Crystal record: Pb3TaTi2O9 (P-3m1)

This crystal was modelled from Ba3TaTi2O9 (P-3m1; itself a constructed crystal) by replacing Ba by Pb.

r2SCAN: meta-GGA DFT (VASP), gave the structure
HSE06: hybrid DFT (VASP), at the r2SCAN geometry
MACE-MPA-0: machine-learned potential, relaxed for itself

Computing times, on virtual CPUs of a shared AMD EPYC server
Method | k-points | One run
r2SCAN (VASP) | 7×7×5 | not given
r2SCAN (GPAW) | 7×7×5 | 8.9 min on 8 CPUs
SCAN (VASP) | 7×7×5 | not given
MS-B86bl (VASP) | 7×7×5 | not given
HSE06 (VASP) | 8×8×6 | not given
MACE-MPA-0 | n/a | 1.1 s on 1 CPU
PBEsol+DMFT (w2dynamics) | 8×8×6 | not given
One run is the wall time to compute the 15-atom cell from scratch, at fixed geometry with those k-points, plus any analysis of its bands, orbitals and charges, which differs between methods. HSE06 (VASP) takes its exact exchange from every second k-point along each axis. DMFT's k-points and times are for primitive cells, which can have fewer atoms, and one run covers its bands and all the iterations of its loop.

HSE06 tends to make a metal's bands too wide and its moments too large, so a GGA is often nearer to measurement. The density of states is a broadened average over interpolated bands, and can be 20% or more from the value at the Fermi level itself.

data_Pb3TaTi2O9
_symmetry_space_group_name_H-M 'P-3m1'
_symmetry_Int_Tables_number 164
_cell_length_a 5.631
_cell_length_b 5.631
_cell_length_c 6.916
_cell_angle_alpha 90
_cell_angle_beta 90
_cell_angle_gamma 120
loop_
_atom_site_label
_atom_site_fract_x
_atom_site_fract_y
_atom_site_fract_z
O1 0 0.5 0
O2 0.3323 0.1661 0.3315
Ti1 0.6667 0.3333 0.1653
Pb1 0 0 0
Pb2 0.3333 0.6667 0.3106
Ta1 0 0 0.5

Method | Formation energy (eV/atom) | Volume per atom (Å³) | Bulk modulus (GPa) | Density of states within 0.4 eV of E_F (states/eV per atom)
r2SCAN | −2.500 | 12.66 | n/a | 0.25
HSE06 | n/a | n/a | n/a | 0.21
MACE-MPA-0 | −2.397 | 13.02 | 159 | n/a

It has no band gap in r2SCAN, and the states at the Fermi level are mainly Ti d. It has none in HSE06 either. Dynamical mean-field theory (PBEsol+DMFT in w2dynamics; U = 4.6 eV and J = 0.57 eV on Ti d; a static U of 8 eV on O p) describes the paramagnet at 600 K. Such results depend on U and J, and some true Mott insulators stay metals. The paramagnet is a Fermi liquid. It has a mass enhancement of 1.3 and no large unscreened d moment.

At 0 K, MACE-MPA-0 finds it unstable, with imaginary vibration at the zone centre (down to 75i cm⁻¹).